Relaxed structures: Fm-3m Ag(110) on F-43m CdSe(110)

9 cells of Ag(110) on 4 of CdSe(110), with [1-1-4] along [1-10]; the film is strained by −0.2% and −0.2% in the plane and +0.4% along its normal. The learned potential PET-MAD placed the film on the substrate, for up to three pairs of terminations. DFT then relaxed up to 6 Å on each side of the interface, with the rest of the substrate held and the rest of the film rigid, and the same atoms of each slab alone.

The interface (Ag72Cd44Se44), relaxed in r2SCAN+rVV10:
160
Lattice="8.6421 0 0 0 12.2218 0 0 0 48" pbc="T T F"
Se 2.166 1.693 7.243
Se 6.487 1.693 7.243
Se 2.166 7.804 7.243
Se 6.487 7.804 7.243
Cd 0.005 0.479 7.975
Cd 4.326 0.479 7.975
Cd 0.005 6.59 7.975
Cd 4.326 6.59 7.975
Cd 2.165 3.071 9.468
Cd 6.486 3.071 9.468
Cd 2.165 9.182 9.468
Cd 6.486 9.182 9.468
Se 0.004 4.598 9.637
Se 4.325 4.598 9.637
Se 0.004 10.708 9.637
Se 4.325 10.708 9.637
Se 2.165 1.574 11.705
Se 6.486 1.574 11.705
Se 2.165 7.685 11.705
Se 6.486 7.685 11.705
Cd 0.005 0.041 11.794
Cd 4.326 0.041 11.794
Cd 0.005 6.152 11.794
Cd 4.326 6.152 11.794
Cd 2.16 3.056 13.9
Cd 6.482 3.056 13.9
Se 0 4.583 13.9
Se 4.321 4.583 13.9
Cd 2.16 9.166 13.9
Cd 6.482 9.166 13.9
Se 0 10.694 13.9
Se 4.321 10.694 13.9
Cd 0 0 16.06
Cd 4.321 0 16.06
Se 2.16 1.528 16.06
Se 6.482 1.528 16.06
Cd 0 6.111 16.06
Cd 4.321 6.111 16.06
Se 2.16 7.639 16.06
Se 6.482 7.639 16.06
Cd 2.16 3.056 18.221
Cd 6.482 3.056 18.221
Se 0 4.583 18.221
Se 4.321 4.583 18.221
Cd 2.16 9.166 18.221
Cd 6.482 9.166 18.221
Se 0 10.694 18.221
Se 4.321 10.694 18.221
Cd 0 0 20.381
Cd 4.321 0 20.381
Se 2.16 1.528 20.381
Se 6.482 1.528 20.381
Cd 0 6.111 20.381
Cd 4.321 6.111 20.381
Se 2.16 7.639 20.381
Se 6.482 7.639 20.381
Cd 2.16 3.056 22.542
Cd 6.482 3.056 22.542
Se 0 4.583 22.542
Se 4.321 4.583 22.542
Cd 2.16 9.166 22.542
Cd 6.482 9.166 22.542
Se 0 10.694 22.542
Se 4.321 10.694 22.542
Cd 4.406 0.1 24.636
Se 2.136 7.514 24.582
Se 6.51 7.562 24.609
Cd 8.604 0.024 24.681
Se 2.156 1.482 24.668
Se 6.522 1.618 24.759
Cd 8.612 5.979 24.787
Cd 4.338 6.061 24.755
Cd 2.236 9.323 26.44
Cd 6.617 9.191 26.642
Cd 2.018 3.016 26.782
Se 4.224 4.455 26.837
Se 4.426 10.723 26.768
Se 0.074 10.793 26.906
Se 8.516 4.548 26.998
Cd 6.406 2.929 27.109
Se 5.989 7.379 28.529
Se 1.977 7.779 28.587
Cd 3.575 5.635 29.122
Cd 8.335 6.281 29.09
Se 6.187 1.308 29.18
Cd 1.163 11.596 29.249
Se 2.051 2.01 29.254
Cd 5.113 10.578 29.334
Ag 4.657 3.02 30.592
Ag 8.389 1.629 30.681
Ag 0.867 4.266 30.727
Ag 2.684 9.669 30.679
Ag 3.634 0.247 30.754
Ag 5.742 5.674 30.816
Ag 6.566 8.471 30.819
Ag 7.513 11.104 30.823
Ag 1.784 6.959 31.017
Ag 3.323 4.943 32.119
Ag 6.055 0.959 32.205
Ag 2.254 2.262 32.213
Ag 7.074 3.637 32.173
Ag 8.034 6.324 32.181
Ag 4.196 7.698 32.225
Ag 0.324 9.067 32.205
Ag 5.072 10.454 32.171
Ag 1.274 11.741 32.163
Ag 3.689 0.237 33.65
Ag 8.501 1.591 33.607
Ag 4.655 2.952 33.632
Ag 0.844 4.307 33.622
Ag 6.586 8.387 33.644
Ag 2.729 9.722 33.636
Ag 5.649 5.668 33.667
Ag 1.796 7.021 33.726
Ag 7.516 11.115 33.664
Ag 6.099 0.916 35.089
Ag 2.257 2.271 35.086
Ag 7.075 3.622 35.081
Ag 3.233 4.981 35.072
Ag 8.027 6.343 35.104
Ag 4.197 7.705 35.108
Ag 0.337 9.073 35.104
Ag 5.132 10.415 35.083
Ag 1.3 11.781 35.072
Ag 3.705 0.235 36.545
Ag 8.506 1.593 36.545
Ag 4.665 2.951 36.545
Ag 0.824 4.309 36.545
Ag 5.625 5.667 36.545
Ag 1.784 7.025 36.545
Ag 6.585 8.383 36.545
Ag 2.744 9.741 36.545
Ag 7.546 11.099 36.545
Ag 6.106 0.918 37.972
Ag 2.265 2.276 37.972
Ag 7.066 3.634 37.972
Ag 3.225 4.992 37.972
Ag 8.026 6.35 37.972
Ag 4.185 7.708 37.972
Ag 0.344 9.066 37.972
Ag 5.146 10.424 37.972
Ag 1.305 11.782 37.972
Ag 3.704 0.238 39.473
Ag 8.505 1.596 39.473
Ag 4.664 2.954 39.473
Ag 0.823 4.312 39.473
Ag 5.624 5.67 39.473
Ag 1.783 7.028 39.473
Ag 6.584 8.386 39.473
Ag 2.743 9.744 39.473
Ag 7.545 11.102 39.473
Ag 6.102 0.917 40.802
Ag 2.261 2.275 40.802
Ag 7.063 3.633 40.802
Ag 3.222 4.991 40.802
Ag 8.023 6.349 40.802
Ag 4.182 7.707 40.802
Ag 0.341 9.065 40.802
Ag 5.142 10.422 40.802
Ag 1.301 11.781 40.802

The strained slab of Fm-3m Ag(110) alone (Ag72), relaxed in r2SCAN+rVV10:
72
Lattice="8.6421 0 0 0 12.2218 0 0 0 23.04" pbc="T T F"
Ag 3.712 0.234 6.537
Ag 8.511 1.593 6.538
Ag 4.668 2.952 6.539
Ag 0.832 4.308 6.538
Ag 5.628 5.668 6.536
Ag 1.792 7.025 6.538
Ag 6.589 8.383 6.537
Ag 2.751 9.741 6.537
Ag 7.549 11.102 6.538
Ag 6.112 0.916 7.869
Ag 2.271 2.27 7.869
Ag 7.072 3.631 7.866
Ag 3.232 4.988 7.87
Ag 8.032 6.345 7.864
Ag 4.192 7.704 7.869
Ag 0.35 9.062 7.865
Ag 5.152 10.42 7.869
Ag 1.311 11.777 7.867
Ag 3.711 0.233 9.37
Ag 8.513 1.591 9.372
Ag 4.672 2.949 9.372
Ag 0.831 4.308 9.371
Ag 5.632 5.666 9.37
Ag 1.79 7.023 9.373
Ag 6.594 8.381 9.371
Ag 2.75 9.738 9.37
Ag 7.554 11.098 9.371
Ag 6.111 0.909 10.796
Ag 2.27 2.268 10.795
Ag 7.072 3.627 10.795
Ag 3.231 4.983 10.796
Ag 8.031 6.341 10.795
Ag 4.192 7.7 10.796
Ag 0.35 9.058 10.796
Ag 5.151 10.415 10.794
Ag 1.312 11.773 10.795
Ag 3.711 0.23 12.247
Ag 8.512 1.588 12.247
Ag 4.671 2.946 12.247
Ag 0.83 4.304 12.247
Ag 5.631 5.662 12.247
Ag 1.791 7.02 12.247
Ag 6.592 8.378 12.247
Ag 2.751 9.736 12.247
Ag 7.552 11.094 12.247
Ag 6.112 0.913 13.674
Ag 2.271 2.271 13.674
Ag 7.072 3.629 13.674
Ag 3.232 4.987 13.674
Ag 8.033 6.345 13.674
Ag 4.192 7.703 13.674
Ag 0.351 9.061 13.674
Ag 5.152 10.419 13.674
Ag 1.311 11.777 13.674
Ag 3.71 0.233 15.175
Ag 8.511 1.591 15.175
Ag 4.67 2.949 15.175
Ag 0.829 4.307 15.175
Ag 5.63 5.665 15.175
Ag 1.79 7.023 15.175
Ag 6.591 8.381 15.175
Ag 2.75 9.739 15.175
Ag 7.551 11.097 15.175
Ag 6.109 0.912 16.504
Ag 2.268 2.27 16.504
Ag 7.069 3.627 16.504
Ag 3.228 4.986 16.504
Ag 8.029 6.344 16.504
Ag 4.188 7.702 16.504
Ag 0.347 9.059 16.504
Ag 5.149 10.417 16.504
Ag 1.308 11.775 16.504
